Relaxed structures from a DFT study of the reaction GeH3* → GeH2* + H* (decomposition of an adsorbed fragment; the group's H moves to a surface Si atom that is three or more bonds from its site, and its Ge atom bonds to a surface Si atom that is two bonds from its site) at the two atoms of one dimer (Ge-GeH3 and Ge-H) on otherwise clean Si(001)-2×1

They can include metastable forms and reference structures, such as a clean host or a free molecule. Learned potentials proposed many of the starting structures, and made any amorphous part.

A slab (Ge3H36Si110), relaxed in r2SCAN+rVV10 with the first 64 atoms held:
149
Lattice="15.3748 0 0 0 15.3748 0 0 0 25" pbc="T T F"
H 1.922 0.789 6
H 5.766 0.789 6
H 9.609 0.789 6
H 13.453 0.789 6
H 1.922 3.055 6
H 5.766 3.055 6
H 9.609 3.055 6
H 13.453 3.055 6
H 1.922 4.633 6
H 5.766 4.633 6
H 9.609 4.633 6
H 13.453 4.633 6
H 1.922 6.899 6
H 5.766 6.899 6
H 9.609 6.899 6
H 13.453 6.899 6
H 1.922 8.476 6
H 5.766 8.476 6
H 9.609 8.476 6
H 13.453 8.476 6
H 1.922 10.742 6
H 5.766 10.742 6
H 9.609 10.742 6
H 13.453 10.742 6
H 1.922 12.32 6
H 5.766 12.32 6
H 9.609 12.32 6
H 13.453 12.32 6
H 1.922 14.586 6
H 5.766 14.586 6
H 9.609 14.586 6
H 13.453 14.586 6
Si 1.922 1.922 6.968
Si 5.766 1.922 6.968
Si 9.609 1.922 6.968
Si 13.453 1.922 6.968
Si 1.922 5.766 6.968
Si 5.766 5.766 6.968
Si 9.609 5.766 6.968
Si 13.453 5.766 6.968
Si 1.922 9.609 6.968
Si 5.766 9.609 6.968
Si 9.609 9.609 6.968
Si 13.453 9.609 6.968
Si 1.922 13.453 6.968
Si 5.766 13.453 6.968
Si 9.609 13.453 6.968
Si 13.453 13.453 6.968
Si 0 1.922 8.327
Si 3.844 1.922 8.327
Si 7.687 1.922 8.327
Si 11.531 1.922 8.327
Si 0 5.766 8.327
Si 3.844 5.766 8.327
Si 7.687 5.766 8.327
Si 11.531 5.766 8.327
Si 0 9.609 8.327
Si 3.844 9.609 8.327
Si 7.687 9.609 8.327
Si 11.531 9.609 8.327
Si 0 13.453 8.327
Si 3.844 13.453 8.327
Si 7.687 13.453 8.327
Si 11.531 13.453 8.327
Si 3.907 0 9.681
Si 7.673 0 9.686
Si 11.597 0 9.681
Si 15.359 0 9.686
Si 3.863 3.842 9.685
Si 7.631 3.844 9.689
Si 11.544 3.842 9.686
Si 15.315 3.841 9.678
Si 3.908 7.687 9.682
Si 7.661 7.687 9.681
Si 11.586 7.687 9.681
Si 15.357 7.687 9.686
Si 3.863 11.532 9.684
Si 7.631 11.531 9.688
Si 11.545 11.533 9.686
Si 15.315 11.533 9.678
Si 1.954 0 10.941
Si 9.645 0 10.94
Si 1.893 3.843 10.938
Si 1.953 7.688 10.94
Si 9.627 7.687 10.934
Si 1.893 11.531 10.938
Si 9.585 3.848 10.959
Si 9.585 11.526 10.958
Si 5.792 0 11.141
Si 13.481 0 11.143
Si 5.738 3.843 11.143
Si 13.428 3.835 11.13
Si 5.789 7.688 11.146
Si 13.474 7.688 11.136
Si 5.738 11.532 11.143
Si 13.428 11.54 11.13
Si 1.92 1.923 12.268
Si 9.612 1.916 12.276
Si 1.921 5.765 12.266
Si 9.578 5.778 12.267
Si 1.921 9.61 12.267
Si 9.578 9.597 12.267
Si 1.92 13.452 12.267
Si 9.611 13.457 12.275
Si 13.465 5.755 12.53
Si 13.465 9.62 12.53
Si 5.761 1.918 12.551
Si 13.45 1.922 12.552
Si 5.768 5.761 12.553
Si 5.769 9.615 12.553
Si 5.761 13.457 12.551
Si 13.45 13.453 12.553
Si 3.733 1.815 13.806
Si 11.428 1.796 13.817
Si 0.103 2.032 13.803
Si 7.789 2.009 13.805
Si 0.106 5.652 13.8
Si 7.8 5.69 13.793
Si 11.428 5.78 13.754
Si 3.737 5.873 13.8
Si 3.737 9.505 13.8
Si 11.427 9.595 13.755
Si 0.106 9.722 13.8
Si 7.801 9.685 13.792
Si 0.104 13.342 13.802
Si 7.789 13.364 13.805
Si 3.733 13.562 13.806
Si 11.427 13.578 13.817
Si 0.979 0 14.538
Si 8.694 -0.001 14.548
Si 2.848 3.846 14.538
Si 10.496 3.795 14.536
Si 0.982 7.687 14.529
Si 2.848 11.532 14.536
Si 10.494 11.579 14.537
Ge 8.277 7.688 15.037
Ge 10.766 7.687 15.05
Si 8.283 3.846 15.22
Si 8.281 11.528 15.223
Si 3.202 0.001 15.262
Si 10.92 0 15.291
Si 0.623 3.843 15.267
Si 3.203 7.688 15.254
Si 0.624 11.531 15.266
H 11.378 7.688 16.458
Ge 7.524 7.703 17.334
H 6.004 7.825 17.373
H 7.946 6.407 18.015
H 8.15 8.886 18.063

A slab (Ge3H36Si110), relaxed in r2SCAN+rVV10 with the first 64 atoms held:
149
Lattice="15.3748 0 0 0 15.3748 0 0 0 25" pbc="T T F"
H 1.922 0.789 6
H 5.766 0.789 6
H 9.609 0.789 6
H 13.453 0.789 6
H 1.922 3.055 6
H 5.766 3.055 6
H 9.609 3.055 6
H 13.453 3.055 6
H 1.922 4.633 6
H 5.766 4.633 6
H 9.609 4.633 6
H 13.453 4.633 6
H 1.922 6.899 6
H 5.766 6.899 6
H 9.609 6.899 6
H 13.453 6.899 6
H 1.922 8.476 6
H 5.766 8.476 6
H 9.609 8.476 6
H 13.453 8.476 6
H 1.922 10.742 6
H 5.766 10.742 6
H 9.609 10.742 6
H 13.453 10.742 6
H 1.922 12.32 6
H 5.766 12.32 6
H 9.609 12.32 6
H 13.453 12.32 6
H 1.922 14.586 6
H 5.766 14.586 6
H 9.609 14.586 6
H 13.453 14.586 6
Si 1.922 1.922 6.968
Si 5.766 1.922 6.968
Si 9.609 1.922 6.968
Si 13.453 1.922 6.968
Si 1.922 5.766 6.968
Si 5.766 5.766 6.968
Si 9.609 5.766 6.968
Si 13.453 5.766 6.968
Si 1.922 9.609 6.968
Si 5.766 9.609 6.968
Si 9.609 9.609 6.968
Si 13.453 9.609 6.968
Si 1.922 13.453 6.968
Si 5.766 13.453 6.968
Si 9.609 13.453 6.968
Si 13.453 13.453 6.968
Si 0 1.922 8.327
Si 3.844 1.922 8.327
Si 7.687 1.922 8.327
Si 11.531 1.922 8.327
Si 0 5.766 8.327
Si 3.844 5.766 8.327
Si 7.687 5.766 8.327
Si 11.531 5.766 8.327
Si 0 9.609 8.327
Si 3.844 9.609 8.327
Si 7.687 9.609 8.327
Si 11.531 9.609 8.327
Si 0 13.453 8.327
Si 3.844 13.453 8.327
Si 7.687 13.453 8.327
Si 11.531 13.453 8.327
Si 3.87 0.002 9.683
Si 7.634 0.01 9.698
Si 11.541 0.009 9.702
Si 0 3.839 9.678
Si 3.884 3.835 9.67
Si 7.651 3.839 9.674
Si 11.608 3.831 9.666
Si 3.847 7.694 9.68
Si 7.624 7.688 9.679
Si 11.576 7.701 9.67
Si 15.331 7.692 9.675
Si 3.893 11.529 9.69
Si 7.661 11.529 9.7
Si 11.57 11.524 9.708
Si 15.353 11.531 9.693
Si 15.324 15.372 9.675
Si 9.641 3.824 10.891
Si 9.607 7.74 10.901
Si 1.902 15.369 10.934
Si 9.581 0.034 10.999
Si 1.95 3.855 10.961
Si 1.892 7.69 10.957
Si 1.941 11.518 10.96
Si 9.61 11.517 10.997
Si 5.761 3.826 11.115
Si 13.494 3.836 11.117
Si 5.727 7.704 11.122
Si 13.451 7.706 11.126
Si 13.437 15.357 11.131
Si 5.745 0.001 11.153
Si 5.782 11.521 11.156
Si 13.469 11.521 11.154
Si 9.678 5.774 12.112
Si 1.918 1.912 12.255
Si 9.531 1.999 12.347
Si 1.952 5.77 12.286
Si 1.924 9.606 12.291
Si 9.584 9.581 12.345
Si 1.917 13.456 12.263
Si 9.591 13.464 12.31
Si 13.515 1.911 12.517
Si 5.689 5.762 12.47
Si 13.548 5.763 12.492
Si 5.744 1.925 12.564
Si 5.712 9.598 12.576
Si 13.461 9.605 12.575
Si 13.468 13.449 12.561
Si 5.743 13.451 12.556
Si 7.815 5.746 13.457
Si 11.499 5.794 13.652
Si 0.136 1.805 13.814
Si 11.498 1.882 13.787
Si 3.718 2.021 13.8
Si 3.721 5.742 13.817
Si 0.142 5.897 13.822
Si 0.112 9.475 13.829
Si 3.686 9.636 13.822
Si 11.41 9.653 13.814
Si 3.722 13.339 13.812
Si 11.435 13.341 13.826
Si 0.123 13.551 13.81
Si 7.762 13.556 13.825
Si 7.733 1.898 13.902
Si 7.721 9.514 13.874
Si 0.998 3.858 14.524
Si 10.59 3.859 14.517
Si 0.996 11.505 14.528
Si 2.842 15.367 14.545
Si 8.666 11.535 14.578
Si 10.45 15.321 14.552
Si 8.265 3.993 14.956
Ge 8.377 7.456 15.032
Ge 10.858 7.645 15.016
Si 3.091 7.684 15.014
Si 3.222 3.864 15.203
Si 3.214 11.504 15.229
Si 10.887 11.504 15.211
Si 8.25 0.014 15.267
Si 0.657 7.684 15.306
Si 0.619 15.364 15.281
H 11.424 7.522 16.437
H 3.744 7.683 16.36
Ge 7.676 5.679 16.657
H 6.146 5.646 16.772
H 8.293 5.626 18.061

A slab (Ge3H38Si110), relaxed in r2SCAN+rVV10 with the first 64 atoms held:
151
Lattice="15.3748 0 0 0 15.3748 0 0 0 25" pbc="T T F"
H 1.922 0.789 6
H 5.766 0.789 6
H 9.609 0.789 6
H 13.453 0.789 6
H 1.922 3.055 6
H 5.766 3.055 6
H 9.609 3.055 6
H 13.453 3.055 6
H 1.922 4.633 6
H 5.766 4.633 6
H 9.609 4.633 6
H 13.453 4.633 6
H 1.922 6.899 6
H 5.766 6.899 6
H 9.609 6.899 6
H 13.453 6.899 6
H 1.922 8.476 6
H 5.766 8.476 6
H 9.609 8.476 6
H 13.453 8.476 6
H 1.922 10.742 6
H 5.766 10.742 6
H 9.609 10.742 6
H 13.453 10.742 6
H 1.922 12.32 6
H 5.766 12.32 6
H 9.609 12.32 6
H 13.453 12.32 6
H 1.922 14.586 6
H 5.766 14.586 6
H 9.609 14.586 6
H 13.453 14.586 6
Si 1.922 1.922 6.968
Si 5.766 1.922 6.968
Si 9.609 1.922 6.968
Si 13.453 1.922 6.968
Si 1.922 5.766 6.968
Si 5.766 5.766 6.968
Si 9.609 5.766 6.968
Si 13.453 5.766 6.968
Si 1.922 9.609 6.968
Si 5.766 9.609 6.968
Si 9.609 9.609 6.968
Si 13.453 9.609 6.968
Si 1.922 13.453 6.968
Si 5.766 13.453 6.968
Si 9.609 13.453 6.968
Si 13.453 13.453 6.968
Si 0 1.922 8.327
Si 3.844 1.922 8.327
Si 7.687 1.922 8.327
Si 11.531 1.922 8.327
Si 0 5.766 8.327
Si 3.844 5.766 8.327
Si 7.687 5.766 8.327
Si 11.531 5.766 8.327
Si 0 9.609 8.327
Si 3.844 9.609 8.327
Si 7.687 9.609 8.327
Si 11.531 9.609 8.327
Si 0 13.453 8.327
Si 3.844 13.453 8.327
Si 7.687 13.453 8.327
Si 11.531 13.453 8.327
Si 3.865 0.003 9.696
Si 7.63 0.004 9.695
Si 11.53 0.006 9.702
Si 15.309 -0.001 9.682
Si 3.893 3.836 9.675
Si 7.663 3.839 9.676
Si 11.602 3.83 9.664
Si 15.367 3.839 9.682
Si 3.872 7.694 9.671
Si 7.639 7.689 9.678
Si 11.573 7.702 9.666
Si 15.327 7.691 9.675
Si 3.897 11.529 9.693
Si 7.665 11.529 9.695
Si 11.562 11.525 9.703
Si 15.347 11.532 9.691
Si 9.647 3.815 10.903
Si 1.91 7.688 10.925
Si 9.614 7.722 10.909
Si 1.887 15.373 10.943
Si 9.567 0.027 10.992
Si 1.949 3.845 10.956
Si 1.937 11.527 10.957
Si 9.608 11.51 10.997
Si 5.775 3.821 11.118
Si 13.484 3.83 11.119
Si 5.747 7.7 11.123
Si 13.445 7.7 11.125
Si 13.461 11.534 11.145
Si 13.421 15.37 11.142
Si 5.747 0.01 11.163
Si 5.79 11.531 11.154
Si 9.717 5.767 12.122
Si 1.918 1.917 12.278
Si 9.55 1.965 12.325
Si 1.979 5.779 12.257
Si 1.946 9.595 12.26
Si 9.591 9.574 12.338
Si 1.914 13.456 12.279
Si 9.592 13.458 12.296
Si 13.458 1.92 12.545
Si 5.746 5.755 12.472
Si 13.482 5.76 12.495
Si 5.78 1.932 12.585
Si 5.752 9.605 12.565
Si 13.42 9.613 12.553
Si 5.766 13.456 12.564
Si 13.443 13.455 12.563
Si 7.869 5.738 13.47
Si 11.454 5.746 13.701
Si 0.128 5.804 13.74
Si 0.102 1.801 13.82
Si 3.738 2.021 13.81
Si 11.422 1.973 13.788
Si 3.754 5.714 13.793
Si 0.1 9.565 13.757
Si 3.715 9.662 13.794
Si 11.395 9.674 13.83
Si 3.735 13.358 13.811
Si 11.413 13.357 13.825
Si 0.097 13.567 13.82
Si 7.785 13.566 13.836
Si 7.784 1.927 13.913
Si 7.747 9.516 13.884
Si 1.037 3.81 14.529
Si 1.025 11.558 14.539
Si 2.846 0.003 14.555
Si 8.691 11.544 14.583
Si 10.489 15.364 14.563
Si 10.776 3.899 14.98
Si 8.377 4.011 14.968
Ge 8.392 7.458 15.048
Si 0.798 7.682 15.001
Si 3.202 7.684 14.973
Ge 10.879 7.652 15.01
Si 3.247 3.866 15.221
Si 3.237 11.513 15.223
Si 10.91 11.525 15.244
Si 8.285 0.026 15.271
Si 0.619 15.372 15.281
H 11.337 3.927 16.362
H 11.433 7.57 16.441
H 0.226 7.668 16.377
H 3.703 7.688 16.38
Ge 7.622 5.658 16.633
H 6.085 5.676 16.654
H 8.131 5.651 18.081

A slab (Ge3H36Si110), relaxed in r2SCAN+rVV10 with the first 64 atoms held:
149
Lattice="15.3748 0 0 0 15.3748 0 0 0 25" pbc="T T F"
H 1.922 0.789 6
H 5.766 0.789 6
H 9.609 0.789 6
H 13.453 0.789 6
H 1.922 3.055 6
H 5.766 3.055 6
H 9.609 3.055 6
H 13.453 3.055 6
H 1.922 4.633 6
H 5.766 4.633 6
H 9.609 4.633 6
H 13.453 4.633 6
H 1.922 6.899 6
H 5.766 6.899 6
H 9.609 6.899 6
H 13.453 6.899 6
H 1.922 8.476 6
H 5.766 8.476 6
H 9.609 8.476 6
H 13.453 8.476 6
H 1.922 10.742 6
H 5.766 10.742 6
H 9.609 10.742 6
H 13.453 10.742 6
H 1.922 12.32 6
H 5.766 12.32 6
H 9.609 12.32 6
H 13.453 12.32 6
H 1.922 14.586 6
H 5.766 14.586 6
H 9.609 14.586 6
H 13.453 14.586 6
Si 1.922 1.922 6.968
Si 5.766 1.922 6.968
Si 9.609 1.922 6.968
Si 13.453 1.922 6.968
Si 1.922 5.766 6.968
Si 5.766 5.766 6.968
Si 9.609 5.766 6.968
Si 13.453 5.766 6.968
Si 1.922 9.609 6.968
Si 5.766 9.609 6.968
Si 9.609 9.609 6.968
Si 13.453 9.609 6.968
Si 1.922 13.453 6.968
Si 5.766 13.453 6.968
Si 9.609 13.453 6.968
Si 13.453 13.453 6.968
Si 0 1.922 8.327
Si 3.844 1.922 8.327
Si 7.687 1.922 8.327
Si 11.531 1.922 8.327
Si 0 5.766 8.327
Si 3.844 5.766 8.327
Si 7.687 5.766 8.327
Si 11.531 5.766 8.327
Si 0 9.609 8.327
Si 3.844 9.609 8.327
Si 7.687 9.609 8.327
Si 11.531 9.609 8.327
Si 0 13.453 8.327
Si 3.844 13.453 8.327
Si 7.687 13.453 8.327
Si 11.531 13.453 8.327
Si 3.867 0.003 9.693
Si 7.629 0.005 9.693
Si 11.529 0.007 9.703
Si 15.31 0 9.681
Si 3.895 3.836 9.674
Si 7.67 3.838 9.679
Si 11.601 3.829 9.666
Si 15.369 3.84 9.682
Si 3.865 7.694 9.674
Si 7.635 7.69 9.676
Si 11.57 7.701 9.666
Si 15.327 7.691 9.676
Si 3.897 11.529 9.691
Si 7.665 11.53 9.693
Si 11.56 11.525 9.702
Si 15.347 11.532 9.691
Si 1.89 -0.001 10.939
Si 9.652 3.812 10.916
Si 1.904 7.688 10.937
Si 9.609 7.722 10.908
Si 9.564 0.029 10.992
Si 1.952 3.847 10.955
Si 1.938 11.527 10.956
Si 9.605 11.508 10.996
Si 5.778 3.821 11.115
Si 13.485 3.829 11.118
Si 5.742 7.703 11.119
Si 13.444 7.701 11.124
Si 13.46 11.536 11.144
Si 13.423 15.37 11.141
Si 5.747 0.01 11.16
Si 5.79 11.531 11.15
Si 9.714 5.769 12.127
Si 1.922 1.916 12.272
Si 9.549 1.962 12.343
Si 1.982 5.777 12.269
Si 1.948 9.598 12.272
Si 9.586 9.572 12.336
Si 1.916 13.458 12.274
Si 9.587 13.457 12.29
Si 13.469 1.92 12.545
Si 5.744 5.757 12.464
Si 13.48 5.759 12.492
Si 5.78 1.932 12.583
Si 5.751 9.608 12.562
Si 13.413 9.614 12.55
Si 5.764 13.456 12.56
Si 13.443 13.456 12.563
Si 7.861 5.743 13.469
Si 0.116 5.798 13.75
Si 11.458 5.753 13.702
Si 0.113 1.801 13.817
Si 3.739 2.023 13.805
Si 11.441 1.967 13.8
Si 3.764 5.709 13.796
Si 0.084 9.573 13.764
Si 3.722 9.67 13.8
Si 11.389 9.675 13.829
Si 3.734 13.355 13.807
Si 11.408 13.361 13.816
Si 0.102 13.569 13.814
Si 7.78 13.567 13.833
Si 7.776 1.924 13.919
Si 7.744 9.516 13.883
Si 1.045 3.811 14.534
Si 1.027 11.558 14.538
Si 2.851 0.003 14.552
Si 8.681 11.545 14.581
Si 10.489 15.368 14.566
Si 10.745 3.896 14.92
Si 0.822 7.684 14.942
Si 8.355 4.011 14.968
Ge 8.39 7.459 15.05
Si 3.221 7.685 14.972
Ge 10.877 7.656 15.014
Si 3.26 3.863 15.228
Si 3.241 11.518 15.233
Si 10.901 11.529 15.232
Si 8.279 0.023 15.275
Si 0.624 15.371 15.28
H 11.429 7.579 16.446
H 3.707 7.687 16.383
Ge 7.621 5.662 16.637
H 6.084 5.688 16.666
H 8.141 5.654 18.082

A slab (Ge3H36Si110), relaxed in r2SCAN+rVV10 with the first 64 atoms held:
149
Lattice="15.3748 0 0 0 15.3748 0 0 0 25" pbc="T T F"
H 1.922 0.789 6
H 5.766 0.789 6
H 9.609 0.789 6
H 13.453 0.789 6
H 1.922 3.055 6
H 5.766 3.055 6
H 9.609 3.055 6
H 13.453 3.055 6
H 1.922 4.633 6
H 5.766 4.633 6
H 9.609 4.633 6
H 13.453 4.633 6
H 1.922 6.899 6
H 5.766 6.899 6
H 9.609 6.899 6
H 13.453 6.899 6
H 1.922 8.476 6
H 5.766 8.476 6
H 9.609 8.476 6
H 13.453 8.476 6
H 1.922 10.742 6
H 5.766 10.742 6
H 9.609 10.742 6
H 13.453 10.742 6
H 1.922 12.32 6
H 5.766 12.32 6
H 9.609 12.32 6
H 13.453 12.32 6
H 1.922 14.586 6
H 5.766 14.586 6
H 9.609 14.586 6
H 13.453 14.586 6
Si 1.922 1.922 6.968
Si 5.766 1.922 6.968
Si 9.609 1.922 6.968
Si 13.453 1.922 6.968
Si 1.922 5.766 6.968
Si 5.766 5.766 6.968
Si 9.609 5.766 6.968
Si 13.453 5.766 6.968
Si 1.922 9.609 6.968
Si 5.766 9.609 6.968
Si 9.609 9.609 6.968
Si 13.453 9.609 6.968
Si 1.922 13.453 6.968
Si 5.766 13.453 6.968
Si 9.609 13.453 6.968
Si 13.453 13.453 6.968
Si 0 1.922 8.327
Si 3.844 1.922 8.327
Si 7.687 1.922 8.327
Si 11.531 1.922 8.327
Si 0 5.766 8.327
Si 3.844 5.766 8.327
Si 7.687 5.766 8.327
Si 11.531 5.766 8.327
Si 0 9.609 8.327
Si 3.844 9.609 8.327
Si 7.687 9.609 8.327
Si 11.531 9.609 8.327
Si 0 13.453 8.327
Si 3.844 13.453 8.327
Si 7.687 13.453 8.327
Si 11.531 13.453 8.327
Si 3.859 0 9.686
Si 7.623 0 9.681
Si 11.545 0 9.687
Si 15.31 0 9.682
Si 3.903 3.841 9.678
Si 7.674 3.842 9.686
Si 11.59 3.844 9.687
Si 15.355 3.843 9.685
Si 3.86 7.687 9.685
Si 7.633 7.687 9.681
Si 11.558 7.687 9.681
Si 15.31 7.687 9.684
Si 3.903 11.533 9.678
Si 7.674 11.533 9.686
Si 11.589 11.531 9.687
Si 15.355 11.532 9.685
Si 1.889 0 10.94
Si 9.574 0 10.942
Si 1.951 3.843 10.939
Si 1.891 7.687 10.941
Si 9.592 7.687 10.933
Si 1.951 11.532 10.938
Si 9.636 3.848 10.956
Si 9.636 11.528 10.956
Si 5.737 0 11.142
Si 13.425 0 11.142
Si 5.79 3.835 11.13
Si 13.48 3.843 11.143
Si 5.744 7.687 11.134
Si 13.428 7.687 11.148
Si 5.79 11.54 11.13
Si 13.48 11.532 11.144
Si 1.924 1.922 12.266
Si 9.607 1.918 12.276
Si 1.923 5.764 12.267
Si 9.645 5.776 12.264
Si 1.924 9.611 12.266
Si 9.646 9.599 12.263
Si 1.924 13.453 12.267
Si 9.606 13.457 12.278
Si 5.753 5.756 12.529
Si 5.752 9.618 12.529
Si 5.767 1.921 12.552
Si 13.456 1.92 12.552
Si 13.448 5.76 12.555
Si 13.448 9.615 12.556
Si 5.767 13.454 12.551
Si 13.456 13.455 12.552
Si 7.794 5.786 13.745
Si 7.793 9.587 13.743
Si 0.11 1.814 13.804
Si 7.79 1.798 13.818
Si 3.739 2.031 13.803
Si 11.429 2.014 13.807
Si 3.739 5.655 13.802
Si 11.416 5.683 13.799
Si 0.106 5.869 13.799
Si 0.107 9.503 13.799
Si 3.739 9.721 13.802
Si 11.415 9.693 13.799
Si 3.739 13.345 13.803
Si 11.429 13.361 13.808
Si 0.11 13.559 13.804
Si 7.789 13.576 13.819
Si 2.86 0 14.54
Si 10.528 0 14.545
Si 0.995 3.844 14.538
Si 8.72 3.8 14.535
Si 2.862 7.688 14.534
Si 0.996 11.529 14.537
Si 8.718 11.573 14.535
Ge 10.922 7.688 15.02
Ge 8.428 7.687 15.067
Si 10.932 3.846 15.234
Si 10.93 11.529 15.234
Si 0.636 -0.001 15.262
Si 8.303 0 15.287
Si 3.221 3.843 15.266
Si 0.638 7.686 15.252
Si 3.221 11.533 15.266
H 11.43 7.688 16.469
H 5.789 7.681 16.932
Ge 7.294 7.693 17.199
H 7.67 6.454 18.003
H 7.654 8.949 17.983

A slab (Ge3H36Si110), relaxed in r2SCAN+rVV10 with the first 64 atoms held:
149
Lattice="15.3748 0 0 0 15.3748 0 0 0 25" pbc="T T F"
H 1.922 0.789 6
H 5.766 0.789 6
H 9.609 0.789 6
H 13.453 0.789 6
H 1.922 3.055 6
H 5.766 3.055 6
H 9.609 3.055 6
H 13.453 3.055 6
H 1.922 4.633 6
H 5.766 4.633 6
H 9.609 4.633 6
H 13.453 4.633 6
H 1.922 6.899 6
H 5.766 6.899 6
H 9.609 6.899 6
H 13.453 6.899 6
H 1.922 8.476 6
H 5.766 8.476 6
H 9.609 8.476 6
H 13.453 8.476 6
H 1.922 10.742 6
H 5.766 10.742 6
H 9.609 10.742 6
H 13.453 10.742 6
H 1.922 12.32 6
H 5.766 12.32 6
H 9.609 12.32 6
H 13.453 12.32 6
H 1.922 14.586 6
H 5.766 14.586 6
H 9.609 14.586 6
H 13.453 14.586 6
Si 1.922 1.922 6.968
Si 5.766 1.922 6.968
Si 9.609 1.922 6.968
Si 13.453 1.922 6.968
Si 1.922 5.766 6.968
Si 5.766 5.766 6.968
Si 9.609 5.766 6.968
Si 13.453 5.766 6.968
Si 1.922 9.609 6.968
Si 5.766 9.609 6.968
Si 9.609 9.609 6.968
Si 13.453 9.609 6.968
Si 1.922 13.453 6.968
Si 5.766 13.453 6.968
Si 9.609 13.453 6.968
Si 13.453 13.453 6.968
Si 0 1.922 8.327
Si 3.844 1.922 8.327
Si 7.687 1.922 8.327
Si 11.531 1.922 8.327
Si 0 5.766 8.327
Si 3.844 5.766 8.327
Si 7.687 5.766 8.327
Si 11.531 5.766 8.327
Si 0 9.609 8.327
Si 3.844 9.609 8.327
Si 7.687 9.609 8.327
Si 11.531 9.609 8.327
Si 0 13.453 8.327
Si 3.844 13.453 8.327
Si 7.687 13.453 8.327
Si 11.531 13.453 8.327
Si 7.646 -0.001 9.706
Si 3.893 3.846 9.68
Si 7.653 3.845 9.687
Si 11.549 3.845 9.711
Si 15.343 3.845 9.685
Si 3.863 7.681 9.678
Si 7.642 7.683 9.681
Si 11.58 7.674 9.663
Si 15.326 7.685 9.675
Si 3.893 11.538 9.662
Si 7.674 11.54 9.682
Si 11.606 11.546 9.67
Si 15.364 11.533 9.681
Si 3.873 15.373 9.694
Si 11.528 15.368 9.707
Si 15.312 15.372 9.679
Si 1.894 -0.001 10.935
Si 1.939 3.844 10.938
Si 9.624 7.645 10.905
Si 1.9 7.687 10.941
Si 1.955 11.53 10.939
Si 9.657 11.568 10.922
Si 9.579 3.865 11.001
Si 9.577 15.356 11.027
Si 5.773 3.853 11.139
Si 13.461 3.851 11.14
Si 5.741 7.672 11.121
Si 13.448 7.683 11.124
Si 5.769 11.544 11.099
Si 13.49 11.533 11.131
Si 13.426 15.367 11.138
Si 5.756 15.37 11.165
Si 9.713 9.602 12.112
Si 1.91 1.92 12.261
Si 9.587 1.926 12.333
Si 1.914 5.764 12.267
Si 9.571 5.795 12.331
Si 1.944 9.61 12.269
Si 1.919 13.453 12.264
Si 9.574 13.423 12.377
Si 13.468 1.92 12.534
Si 13.444 5.774 12.548
Si 5.749 9.619 12.463
Si 13.486 9.607 12.519
Si 5.732 1.936 12.553
Si 5.76 5.769 12.56
Si 5.749 13.426 12.562
Si 13.471 13.444 12.553
Si 7.869 9.626 13.466
Si 11.44 9.648 13.696
Si 0.106 1.814 13.802
Si 3.713 2.037 13.805
Si 11.453 1.987 13.782
Si 3.729 5.655 13.797
Si 11.407 5.761 13.789
Si 0.097 5.88 13.802
Si 0.122 9.503 13.792
Si 3.768 9.717 13.798
Si 3.725 13.337 13.805
Si 0.117 13.559 13.807
Si 7.721 1.991 13.855
Si 7.757 5.801 13.861
Si 7.729 13.309 13.889
Si 11.474 13.353 13.858
Si 0.979 3.851 14.536
Si 2.867 7.692 14.528
Si 1 11.527 14.539
Si 2.848 15.373 14.535
Si 10.699 15.357 14.667
Si 8.421 15.354 14.778
Si 10.781 3.863 15.031
Ge 10.837 7.744 15.001
Ge 8.344 7.881 15.025
Si 8.428 11.311 14.996
Si 8.368 3.884 15.068
Si 10.834 11.447 15.057
Si 0.625 0.001 15.265
Si 3.201 3.85 15.268
Si 0.642 7.695 15.255
Si 3.225 11.523 15.265
H 11.355 3.861 16.407
H 11.406 7.793 16.427
H 6.064 9.695 16.63
Ge 7.602 9.673 16.629
H 8.089 9.668 18.085
